Relaxed structures: I4/mmm La2BiO2(101) on Cmcm CaPtO3(010)

3 cells of La2BiO2(101) on 4 of CaPtO3(010), with [1-3-1] along [20-1]; the film is strained by +3.2% and +0.1% in the plane and −1.7% along its normal. The learned potential PET-MAD placed the film on the substrate, for up to three pairs of terminations. DFT then relaxed up to 6 Å on each side of the interface, with the rest of the substrate held and the rest of the film rigid, and the same atoms of each slab alone.

The interface (9 Bi, 40 Ca, 18 La, 138 O and 40 Pt atoms), relaxed in r2SCAN+rVV10:
245
Lattice="6.284 7.3569 0 -6.284 7.3569 0 0 0 50.4" pbc="T T F"
O -3.141 3.959 6.835
O 0.002 3.959 6.835
O 3.144 3.959 6.835
O 0.002 11.316 6.835
Pt -1.571 3.803 7.985
Pt 1.571 3.803 7.985
Pt -1.571 11.16 7.985
Pt 1.571 11.16 7.985
O -1.569 5.507 8.938
O 1.573 5.507 8.938
O -1.569 12.864 8.938
O 1.573 12.864 8.938
O 0.001 3.208 9.261
O -3.141 10.565 9.261
O 0 10.565 9.261
O 3.142 10.565 9.261
Ca -1.573 2.01 10.501
Ca 1.569 2.01 10.501
Ca -3.14 5.407 10.469
Ca 0.002 5.407 10.469
Ca 3.144 5.407 10.469
Ca -1.573 9.367 10.501
Ca 1.569 9.367 10.501
Ca 0.002 12.764 10.469
O -4.713 7.066 11.581
O -1.571 7.066 11.581
O 1.572 7.066 11.581
O 4.714 7.066 11.581
O -1.569 4.036 11.693
O 1.573 4.036 11.693
O -1.569 11.393 11.693
O 1.573 11.393 11.693
O -0.003 1.845 12.1
O -3.145 9.202 12.1
O -0.003 9.202 12.1
O 3.139 9.202 12.1
Pt 0 0.005 12.895
Pt -3.141 3.682 12.941
Pt 0.001 3.682 12.941
Pt 3.143 3.682 12.941
Pt -3.142 7.362 12.895
Pt 0 7.362 12.895
Pt 3.142 7.362 12.895
Pt 0.001 11.039 12.941
O -3.142 5.518 13.728
O 0 5.518 13.728
O 3.142 5.518 13.728
O 0 12.875 13.728
O -1.571 3.331 14.181
O 1.571 3.331 14.181
O -4.713 7.704 14.181
O -1.571 7.704 14.181
O 1.571 7.704 14.181
O 4.713 7.704 14.181
O -1.571 10.688 14.181
O 1.571 10.688 14.181
Ca 0 1.839 15.361
Ca -4.713 5.518 15.384
Ca -1.571 5.518 15.384
Ca 1.571 5.518 15.384
Ca 4.713 5.518 15.384
Ca -3.142 9.196 15.361
Ca 0 9.196 15.361
Ca 3.142 9.196 15.361
O -3.142 4.026 16.564
O 0 4.026 16.564
O 3.142 4.026 16.564
O -3.142 7.009 16.564
O 0 7.009 16.564
O 3.142 7.009 16.564
O 0 11.383 16.564
O 0 14.366 16.564
O -1.571 1.839 17.017
O 1.571 1.839 17.017
O -1.571 9.196 17.017
O 1.571 9.196 17.017
Pt -1.571 3.679 17.835
Pt 1.571 3.679 17.835
Pt -4.713 7.357 17.835
Pt -1.571 7.357 17.835
Pt 1.571 7.357 17.835
Pt 4.713 7.357 17.835
Pt -1.571 11.035 17.835
Pt 1.571 11.035 17.835
O -4.713 5.518 18.653
O -1.571 5.518 18.653
O 1.571 5.518 18.653
O 4.713 5.518 18.653
O 0 0.347 19.106
O 0 3.331 19.106
O -3.142 7.704 19.106
O 0 7.704 19.106
O 3.142 7.704 19.106
O -3.142 10.688 19.106
O 0 10.688 19.106
O 3.142 10.688 19.106
Ca -1.571 1.839 20.286
Ca 1.571 1.839 20.286
Ca -3.142 5.518 20.309
Ca 0 5.518 20.309
Ca 3.142 5.518 20.309
Ca -1.571 9.196 20.286
Ca 1.571 9.196 20.286
Ca 0 12.875 20.309
O -1.571 4.026 21.489
O 1.571 4.026 21.489
O -4.713 7.009 21.489
O -1.571 7.009 21.489
O 1.571 7.009 21.489
O 4.713 7.009 21.489
O -1.571 11.383 21.489
O 1.571 11.383 21.489
O 0 1.839 21.942
O -3.142 9.196 21.942
O 0 9.196 21.942
O 3.142 9.196 21.942
Pt 0 0 22.759
Pt -3.142 3.679 22.759
Pt 0 3.679 22.759
Pt 3.142 3.679 22.759
Pt -3.142 7.357 22.759
Pt 0 7.357 22.759
Pt 3.142 7.357 22.759
Pt 0 11.035 22.759
O -3.142 5.518 23.577
O 0 5.518 23.577
O 3.142 5.518 23.577
O 0 12.875 23.577
O -1.571 3.331 24.03
O 1.571 3.331 24.03
O -4.713 7.704 24.03
O -1.571 7.704 24.03
O 1.571 7.704 24.03
O 4.713 7.704 24.03
O -1.571 10.688 24.03
O 1.571 10.688 24.03
Ca 0 1.839 25.21
Ca -4.713 5.518 25.233
Ca -1.571 5.518 25.233
Ca 1.571 5.518 25.233
Ca 4.713 5.518 25.233
Ca -3.142 9.196 25.21
Ca 0 9.196 25.21
Ca 3.142 9.196 25.21
O -3.142 4.026 26.413
O 0 4.026 26.413
O 3.142 4.026 26.413
O -3.142 7.009 26.413
O 0 7.009 26.413
O 3.142 7.009 26.413
O 0 11.383 26.413
O 0 14.366 26.413
O -1.571 1.839 26.866
O 1.571 1.839 26.866
O -1.571 9.196 26.866
O 1.571 9.196 26.866
Pt -1.576 3.681 27.681
Pt 1.577 3.681 27.68
Pt -4.708 7.348 27.692
Pt 4.709 7.349 27.692
Pt -1.573 7.372 27.704
Pt 1.573 7.371 27.704
Pt -1.567 11.03 27.651
Pt 1.566 11.03 27.651
O -4.698 5.502 28.521
O -1.585 5.517 28.524
O 1.586 5.516 28.525
O 4.7 5.502 28.521
O 0.001 0.332 28.949
O -3.11 10.664 28.874
O -0.001 10.668 28.872
O 3.108 10.662 28.876
O 0.001 3.343 28.988
O -3.146 7.71 28.961
O 0.001 7.737 28.965
O 3.147 7.71 28.961
Ca -0.001 5.637 30.131
Ca -4.709 9.138 30.105
Ca 4.72 9.138 30.104
Ca -3.121 5.39 30.222
Ca 3.124 5.392 30.22
Ca 0.002 12.763 30.161
Ca -1.61 9.394 30.34
Ca 1.616 9.383 30.326
O -1.595 7.006 31.241
O 1.599 7.006 31.241
O -2.649 3.34 31.325
O 2.694 3.32 31.329
O -4.73 6.863 31.37
O 4.733 6.864 31.369
O 0.016 10.656 31.411
O 0.006 1.896 31.866
Pt 0.001 7.516 32.422
Pt -3.113 7.465 32.504
Pt 3.117 7.469 32.504
Pt 0.003 0.063 32.564
La 2.056 3.148 33.442
La -2.015 3.154 33.435
O 0.024 4.364 33.383
O -1.536 8.039 33.641
O 1.538 8.042 33.64
O -4.681 7.942 33.73
O 4.686 7.947 33.729
La 0.02 10.456 33.66
O -2.072 11.487 33.745
O 2.111 11.485 33.746
La 0.021 5.919 35.025
La -4.11 5.888 35.076
La 4.15 5.889 35.076
O 0.02 12.377 35.446
O -2.001 4.805 35.464
O 2.043 4.804 35.465
Bi -1.482 8.769 36.782
Bi 1.52 8.77 36.78
Bi 0.021 1.415 37.18
O 0.021 5.248 37.503
O -4.122 5.304 37.474
O 4.163 5.305 37.474
La 0.02 11.677 37.63
La -2.039 4.175 37.662
La 2.082 4.175 37.663
La -4.168 6.834 39.206
La 0.021 6.834 39.206
La 4.211 6.834 39.206
O -2.073 5.729 39.484
O 2.117 5.729 39.484
O 0.022 13.086 39.484
Bi 0.023 2.295 40.681
Bi -2.072 9.652 40.681
Bi 2.117 9.652 40.681
O -4.166 6.25 41.45
O 0.023 6.25 41.45
O 4.212 6.25 41.45
La -2.074 5.114 41.82
La 2.115 5.114 41.82
La 0.02 12.471 41.82
La -4.168 7.718 43.246
La 0.022 7.718 43.246
La 4.211 7.718 43.246
O -2.073 6.744 43.416
O 2.116 6.744 43.416
O 0.022 14.101 43.416
Bi 0.014 3.096 43.573
Bi -2.081 10.453 43.573
Bi 2.109 10.453 43.573

The strained slab of I4/mmm La2BiO2(101) alone (9 Bi, 18 La and 18 O atoms), relaxed in r2SCAN+rVV10:
45
Lattice="6.284 7.3569 0 -6.284 7.3569 0 0 0 23.04" pbc="T T F"
O 0.025 3.865 6.659
O -2.073 11.223 6.659
O 2.117 11.22 6.661
La -2.07 2.874 7.072
La 2.118 2.877 7.071
La 0.022 10.231 7.072
La -4.167 5.623 8.28
La 0.023 5.625 8.282
La 4.213 5.625 8.281
O -2.072 4.526 8.55
O 2.118 4.524 8.552
O 0.023 11.883 8.551
Bi 0.018 1.033 9.157
Bi -2.068 8.39 9.157
Bi 2.117 8.391 9.16
O -4.166 5.009 10.473
O 0.023 5.007 10.473
O 4.212 5.007 10.473
La -2.072 3.91 10.927
La 2.118 3.912 10.928
La 0.023 11.266 10.927
La -4.167 6.876 12.017
La 0.022 6.876 12.017
La 4.212 6.876 12.017
O -2.072 5.771 12.295
O 2.118 5.771 12.295
O 0.023 13.129 12.295
Bi 0.024 2.337 13.492
Bi -2.071 9.694 13.492
Bi 2.118 9.694 13.492
O -4.165 6.292 14.262
O 0.024 6.292 14.262
O 4.213 6.292 14.262
La -2.073 5.157 14.632
La 2.116 5.157 14.632
La 0.021 12.513 14.632
La -4.167 7.76 16.057
La 0.023 7.76 16.057
La 4.212 7.76 16.057
O -2.072 6.786 16.227
O 2.117 6.786 16.227
O 0.023 14.143 16.227
Bi 0.015 3.138 16.384
Bi -2.08 10.495 16.384
Bi 2.11 10.495 16.384

The interface (9 Bi, 40 Ca, 18 La, 138 O and 40 Pt atoms), relaxed in r2SCAN+rVV10:
245
Lattice="6.284 7.3569 0 -6.284 7.3569 0 0 0 50.4" pbc="T T F"
O -3.141 3.959 6.628
O 0.002 3.959 6.628
O 3.144 3.959 6.628
O 0.002 11.316 6.628
Pt -1.571 3.803 7.778
Pt 1.571 3.803 7.778
Pt -1.571 11.16 7.778
Pt 1.571 11.16 7.778
O -1.569 5.507 8.73
O 1.573 5.507 8.73
O -1.569 12.864 8.73
O 1.573 12.864 8.73
O 0.001 3.208 9.054
O -3.141 10.565 9.054
O 0 10.565 9.054
O 3.142 10.565 9.054
Ca -1.573 2.01 10.294
Ca 1.569 2.01 10.294
Ca -3.14 5.407 10.261
Ca 0.002 5.407 10.261
Ca 3.144 5.407 10.261
Ca -1.573 9.367 10.294
Ca 1.569 9.367 10.294
Ca 0.002 12.764 10.261
O -4.713 7.066 11.374
O -1.571 7.066 11.374
O 1.572 7.066 11.374
O 4.714 7.066 11.374
O -1.569 4.036 11.486
O 1.573 4.036 11.486
O -1.569 11.393 11.486
O 1.573 11.393 11.486
O -0.003 1.845 11.893
O -3.145 9.202 11.893
O -0.003 9.202 11.893
O 3.139 9.202 11.893
Pt 0 0.005 12.688
Pt -3.141 3.682 12.733
Pt 0.001 3.682 12.733
Pt 3.143 3.682 12.733
Pt -3.142 7.362 12.688
Pt 0 7.362 12.688
Pt 3.142 7.362 12.688
Pt 0.001 11.039 12.733
O -3.142 5.518 13.521
O 0 5.518 13.521
O 3.142 5.518 13.521
O 0 12.875 13.521
O -1.571 3.331 13.974
O 1.571 3.331 13.974
O -4.713 7.704 13.974
O -1.571 7.704 13.974
O 1.571 7.704 13.974
O 4.713 7.704 13.974
O -1.571 10.688 13.974
O 1.571 10.688 13.974
Ca 0 1.839 15.154
Ca -4.713 5.518 15.177
Ca -1.571 5.518 15.177
Ca 1.571 5.518 15.177
Ca 4.713 5.518 15.177
Ca -3.142 9.196 15.154
Ca 0 9.196 15.154
Ca 3.142 9.196 15.154
O -3.142 4.026 16.357
O 0 4.026 16.357
O 3.142 4.026 16.357
O -3.142 7.009 16.357
O 0 7.009 16.357
O 3.142 7.009 16.357
O 0 11.383 16.357
O 0 14.366 16.357
O -1.571 1.839 16.81
O 1.571 1.839 16.81
O -1.571 9.196 16.81
O 1.571 9.196 16.81
Pt -1.571 3.679 17.628
Pt 1.571 3.679 17.628
Pt -4.713 7.357 17.628
Pt -1.571 7.357 17.628
Pt 1.571 7.357 17.628
Pt 4.713 7.357 17.628
Pt -1.571 11.035 17.628
Pt 1.571 11.035 17.628
O -4.713 5.518 18.446
O -1.571 5.518 18.446
O 1.571 5.518 18.446
O 4.713 5.518 18.446
O 0 0.347 18.899
O 0 3.331 18.899
O -3.142 7.704 18.899
O 0 7.704 18.899
O 3.142 7.704 18.899
O -3.142 10.688 18.899
O 0 10.688 18.899
O 3.142 10.688 18.899
Ca -1.571 1.839 20.078
Ca 1.571 1.839 20.078
Ca -3.142 5.518 20.102
Ca 0 5.518 20.102
Ca 3.142 5.518 20.102
Ca -1.571 9.196 20.078
Ca 1.571 9.196 20.078
Ca 0 12.875 20.102
O -1.571 4.026 21.281
O 1.571 4.026 21.281
O -4.713 7.009 21.281
O -1.571 7.009 21.281
O 1.571 7.009 21.281
O 4.713 7.009 21.281
O -1.571 11.383 21.281
O 1.571 11.383 21.281
O 0 1.839 21.735
O -3.142 9.196 21.735
O 0 9.196 21.735
O 3.142 9.196 21.735
Pt 0 0 22.552
Pt -3.142 3.679 22.552
Pt 0 3.679 22.552
Pt 3.142 3.679 22.552
Pt -3.142 7.357 22.552
Pt 0 7.357 22.552
Pt 3.142 7.357 22.552
Pt 0 11.035 22.552
O -3.142 5.518 23.37
O 0 5.518 23.37
O 3.142 5.518 23.37
O 0 12.875 23.37
O -1.571 3.331 23.823
O 1.571 3.331 23.823
O -4.713 7.704 23.823
O -1.571 7.704 23.823
O 1.571 7.704 23.823
O 4.713 7.704 23.823
O -1.571 10.688 23.823
O 1.571 10.688 23.823
Ca 0 1.839 25.003
Ca -4.713 5.518 25.026
Ca -1.571 5.518 25.026
Ca 1.571 5.518 25.026
Ca 4.713 5.518 25.026
Ca -3.142 9.196 25.003
Ca 0 9.196 25.003
Ca 3.142 9.196 25.003
O -3.142 4.026 26.206
O 0 4.026 26.206
O 3.142 4.026 26.206
O -3.142 7.009 26.206
O 0 7.009 26.206
O 3.142 7.009 26.206
O 0 11.383 26.206
O 0 14.366 26.206
O -1.571 1.839 26.659
O 1.571 1.839 26.659
O -1.571 9.196 26.659
O 1.571 9.196 26.659
Pt -1.57 3.672 27.45
Pt 1.57 3.676 27.458
Pt 1.572 7.34 27.477
Pt 4.713 7.346 27.485
Pt -4.718 7.356 27.475
Pt -1.569 7.352 27.466
Pt -1.581 11.05 27.486
Pt 1.572 11.052 27.467
O -1.6 5.507 28.273
O 1.591 5.504 28.323
O 4.714 5.523 28.34
O 1.526 12.882 28.299
O 0.007 3.279 28.659
O -3.143 7.729 28.718
O 0.014 7.703 28.724
O -0.004 10.685 28.713
O 3.172 10.687 28.721
O 0.002 0.343 28.752
O 3.134 7.693 28.766
O -3.191 10.674 28.756
Ca -1.555 9.175 29.822
Ca 1.559 9.3 29.764
Ca 1.476 1.839 29.936
Ca -0.038 5.35 29.937
Ca -3.199 5.603 29.943
Ca 4.719 9.085 29.958
Ca 3.175 5.567 30.083
Ca 0.004 12.817 30.134
O -1.637 11.252 30.939
O -1.437 6.907 30.993
O 1.631 11.46 30.985
O -0.247 3.202 31.094
O -4.598 7.14 31.06
O 3.022 9.209 31.408
O 5.019 7.121 31.465
O 1.371 6.021 31.582
Pt 0.163 7.582 32.093
Pt -2.919 7.829 32.06
Pt 0.395 0.5 32.443
Pt 3.453 7.692 32.595
Bi 2.098 10.588 32.801
O -1.348 8.735 32.968
Bi -1.936 10.864 32.97
Bi -0.492 3.454 33.143
O -4.258 8.8 33.168
O 1.634 8.239 33.4
O -0.495 1.492 34.001
O 4.055 6.393 34.064
La 1.78 5.746 34.177
O -4.381 6.323 34.518
O -0.37 6.437 34.503
La -0.122 12.905 34.759
La -2.368 5.538 34.929
La -0.209 8.434 35.548
La -4.532 8.479 35.554
La 4.006 8.394 35.66
O 1.898 7.36 36.053
O -2.362 7.503 36.129
O 6.012 7.261 36.241
Bi -2.795 11.309 36.857
Bi 0.092 3.951 37.006
Bi 1.876 11.216 37.098
O -0.247 8.014 38.003
O -4.444 7.921 38.112
O 3.969 7.965 38.06
La 1.848 6.863 38.298
La -2.354 6.898 38.386
La -0.217 14.164 38.48
La 1.857 2.421 39.518
La -0.238 9.778 39.518
La 3.952 9.778 39.518
O -0.238 1.311 39.943
O -2.333 8.668 39.943
O 1.856 8.668 39.943
Bi -4.433 5.363 41.349
Bi -0.243 5.363 41.349
Bi 3.946 5.363 41.349
O -4.428 9.193 41.875
O -0.238 9.193 41.875
O 3.951 9.193 41.875
La -0.239 0.725 42.156
La -2.334 8.082 42.156
La 1.856 8.082 42.156
La -2.33 3.46 43.38
La 1.859 3.46 43.38
La -0.235 10.817 43.38
O -0.237 2.463 43.782
O -2.332 9.82 43.782
O 1.858 9.82 43.782

The strained slab of I4/mmm La2BiO2(101) alone (9 Bi, 18 La and 18 O atoms), relaxed in r2SCAN+rVV10:
45
Lattice="6.284 7.3569 0 -6.284 7.3569 0 0 0 23.04" pbc="T T F"
Bi -0.259 3.019 6.692
Bi 1.532 10.341 6.748
Bi -2.89 10.385 6.694
O -4.723 6.608 6.847
O -0.598 6.746 6.799
O 3.69 6.771 6.79
La 1.552 5.885 6.902
La -2.634 5.633 7.031
La -0.553 13.024 7.013
La -0.591 8.355 8.41
La 3.683 8.378 8.401
La -4.726 8.217 8.466
O -2.635 7.087 8.831
O 5.734 7.108 8.819
O 1.552 7.208 8.777
Bi -0.453 3.809 9.586
Bi -2.719 11.172 9.581
Bi 1.538 11.158 9.715
O 3.65 7.694 10.746
O -4.732 7.633 10.806
O -0.554 7.681 10.753
La -2.631 6.505 11.038
La 1.552 6.563 10.965
La -0.557 13.871 11.024
La 1.549 2.143 12.145
La -0.545 9.5 12.145
La 3.644 9.5 12.145
O -0.546 1.034 12.57
O -2.641 8.39 12.57
O 1.549 8.39 12.57
Bi -0.551 5.085 13.976
Bi 3.639 5.085 13.976
Bi 1.544 12.442 13.976
O -4.735 8.915 14.502
O -0.546 8.915 14.502
O 3.643 8.915 14.502
La -2.641 7.804 14.783
La 1.548 7.804 14.783
La 5.737 7.804 14.783
La -2.638 3.182 16.007
La 1.551 3.182 16.007
La -0.543 10.539 16.007
O -0.545 2.186 16.409
O -2.639 9.543 16.409
O 1.55 9.543 16.409

The interface (9 Bi, 40 Ca, 18 La, 138 O and 40 Pt atoms), relaxed in r2SCAN+rVV10:
245
Lattice="6.284 7.3569 0 -6.284 7.3569 0 0 0 50.4" pbc="T T F"
Ca -3.138 5.521 7.457
Ca 0.004 5.521 7.457
Ca 3.146 5.521 7.457
Ca 0.004 12.878 7.457
O -1.572 4.031 8.084
O 1.571 4.031 8.084
O -4.712 7.006 8.081
O -1.57 7.006 8.081
O 1.572 7.006 8.081
O 4.714 7.006 8.081
O -1.571 11.388 8.084
O 1.57 11.388 8.084
O -0.009 1.842 8.512
O -3.151 9.198 8.512
O -0.009 9.198 8.512
O 3.133 9.198 8.512
Pt 0.001 0.095 9.351
Pt 0.001 3.587 9.353
Pt -3.141 7.452 9.351
Pt 0.001 7.452 9.351
Pt 3.143 7.452 9.351
Pt -3.141 10.944 9.353
Pt 0.001 10.944 9.353
Pt 3.143 10.944 9.353
O -3.141 5.519 10.103
O 0.001 5.519 10.103
O 3.143 5.519 10.103
O 0.001 12.876 10.103
O -1.571 3.287 10.604
O 1.571 3.287 10.604
O -4.713 7.748 10.604
O -1.571 7.748 10.604
O 1.571 7.748 10.604
O 4.713 7.748 10.604
O -1.571 10.644 10.604
O 1.571 10.644 10.604
Ca 0 1.839 11.846
Ca -4.712 5.517 11.772
Ca -1.57 5.517 11.772
Ca 1.573 5.517 11.772
Ca -3.142 9.196 11.846
Ca 0 9.196 11.846
Ca 3.142 9.196 11.846
Ca -1.57 12.874 11.772
O -3.142 4.026 12.999
O 0 4.026 12.999
O 3.142 4.026 12.999
O -3.142 7.009 12.999
O 0 7.009 12.999
O 3.142 7.009 12.999
O 0 11.383 12.999
O 0 14.366 12.999
O -1.571 1.839 13.452
O 1.571 1.839 13.452
O -1.571 9.196 13.452
O 1.571 9.196 13.452
Pt -1.571 3.679 14.269
Pt 1.571 3.679 14.269
Pt -4.713 7.357 14.269
Pt -1.571 7.357 14.269
Pt 1.571 7.357 14.269
Pt 4.713 7.357 14.269
Pt -1.571 11.035 14.269
Pt 1.571 11.035 14.269
O -4.713 5.518 15.087
O -1.571 5.518 15.087
O 1.571 5.518 15.087
O 4.713 5.518 15.087
O 0 0.347 15.54
O 0 3.331 15.54
O -3.142 7.704 15.54
O 0 7.704 15.54
O 3.142 7.704 15.54
O -3.142 10.688 15.54
O 0 10.688 15.54
O 3.142 10.688 15.54
Ca -1.571 1.839 16.72
Ca 1.571 1.839 16.72
Ca -3.142 5.518 16.743
Ca 0 5.518 16.743
Ca 3.142 5.518 16.743
Ca -1.571 9.196 16.72
Ca 1.571 9.196 16.72
Ca 0 12.875 16.743
O -1.571 4.026 17.923
O 1.571 4.026 17.923
O -4.713 7.009 17.923
O -1.571 7.009 17.923
O 1.571 7.009 17.923
O 4.713 7.009 17.923
O -1.571 11.383 17.923
O 1.571 11.383 17.923
O 0 1.839 18.376
O -3.142 9.196 18.376
O 0 9.196 18.376
O 3.142 9.196 18.376
Pt 0 0 19.194
Pt -3.142 3.679 19.194
Pt 0 3.679 19.194
Pt 3.142 3.679 19.194
Pt -3.142 7.357 19.194
Pt 0 7.357 19.194
Pt 3.142 7.357 19.194
Pt 0 11.035 19.194
O -3.142 5.518 20.012
O 0 5.518 20.012
O 3.142 5.518 20.012
O 0 12.875 20.012
O -1.571 3.331 20.465
O 1.571 3.331 20.465
O -4.713 7.704 20.465
O -1.571 7.704 20.465
O 1.571 7.704 20.465
O 4.713 7.704 20.465
O -1.571 10.688 20.465
O 1.571 10.688 20.465
Ca 0 1.839 21.644
Ca -3.142 9.196 21.644
Ca 0 9.196 21.644
Ca 3.142 9.196 21.644
Ca -4.713 5.518 21.668
Ca -1.571 5.518 21.668
Ca 1.571 5.518 21.668
Ca 4.713 5.518 21.668
O -3.142 4.026 22.848
O 0 4.026 22.848
O 3.142 4.026 22.848
O -3.142 7.009 22.848
O 0 7.009 22.848
O 3.142 7.009 22.848
O 0 11.383 22.848
O 0 14.366 22.848
O -1.571 1.839 23.3
O 1.571 1.839 23.3
O -1.571 9.196 23.3
O 1.571 9.196 23.3
Pt -1.571 3.679 24.118
Pt 1.571 3.679 24.118
Pt -4.713 7.357 24.118
Pt -1.571 7.357 24.118
Pt 1.571 7.357 24.118
Pt 4.713 7.357 24.118
Pt -1.571 11.035 24.118
Pt 1.571 11.035 24.118
O -4.713 5.518 24.936
O -1.571 5.518 24.936
O 1.571 5.518 24.936
O 4.713 5.518 24.936
O 0 0.347 25.389
O 0 3.331 25.389
O -3.142 7.704 25.389
O 0 7.704 25.389
O 3.142 7.704 25.389
O -3.142 10.688 25.389
O 0 10.688 25.389
O 3.142 10.688 25.389
Ca -3.139 5.522 26.583
Ca -0.001 5.542 26.56
Ca 3.143 5.533 26.566
Ca -4.709 9.145 26.56
Ca -1.572 9.194 26.575
Ca 1.569 9.227 26.582
Ca 4.705 9.182 26.565
Ca -0.002 12.875 26.581
O 1.59 3.995 27.632
O -1.588 4.031 27.707
O 1.576 7.05 27.735
O -1.556 7.002 27.793
O 4.682 6.976 27.794
O -1.57 11.396 27.76
O -4.681 6.94 27.878
O 1.555 11.416 27.852
O -0.003 1.75 28.199
O -3.143 9.137 28.222
O -0.009 9.24 28.24
O 3.144 9.228 28.235
Pt 0.034 3.648 28.879
Pt 3.107 3.669 28.951
Pt 0.039 7.382 29.02
Pt 3.114 7.361 29.04
Pt -3.11 3.708 29.063
Pt -3.093 7.305 29.117
Pt -0.037 11.076 29.085
Pt -0.028 14.614 29.103
O 0.084 5.492 29.682
O 3.091 5.503 29.783
O -3.021 5.506 30.013
O -0.079 12.851 30.027
O 1.533 3.208 30.113
O -1.429 3.292 30.245
O 1.57 7.814 30.3
O -1.691 10.654 30.286
O -1.471 7.674 30.41
O 4.624 7.688 30.383
O 1.575 10.73 30.37
O -4.66 7.589 30.462
Ca 0.07 1.794 31.08
Ca -3.198 9.238 31.311
Ca 3.187 9.317 31.371
Ca -0.027 9.354 31.352
La -1.061 5.35 31.62
La 4.027 5.204 31.917
La 1.551 12.691 31.962
O -2.793 4.038 32.495
O 2.529 3.606 32.573
O -0.255 11.37 32.553
Bi 1.437 7.582 33.673
Bi 5.567 7.832 33.671
Bi -1.878 7.727 33.77
La 1.808 3.35 34.713
La -2.471 3.381 34.769
La -0.332 10.741 34.835
O -0.349 4.322 34.956
O 1.733 11.849 35.016
O -2.391 11.785 35.08
Bi -0.383 0.712 36.614
Bi 1.716 8.058 36.593
Bi -2.338 8.033 36.682
O -2.44 4.209 37.032
O 1.764 4.193 37.03
La -0.322 5.257 37.132
O -0.322 11.596 37.087
La -4.526 5.334 37.206
La 3.85 5.321 37.21
La 1.763 2.586 38.66
La -0.332 9.943 38.66
La 3.858 9.943 38.66
O -0.332 3.696 39.086
O -2.427 11.053 39.086
O 1.763 11.053 39.086
Bi -2.432 7.001 40.492
Bi 1.758 7.001 40.492
Bi 5.947 7.001 40.492
O -2.427 3.171 41.017
O 1.762 3.171 41.017
O -0.332 10.528 41.017
La -0.333 4.282 41.299
La -2.427 11.639 41.299
La 1.762 11.639 41.299
La -4.519 8.904 42.522
La -0.329 8.904 42.522
La 3.86 8.904 42.522
O -0.331 2.544 42.924
O -2.426 9.901 42.924
O 1.764 9.901 42.924
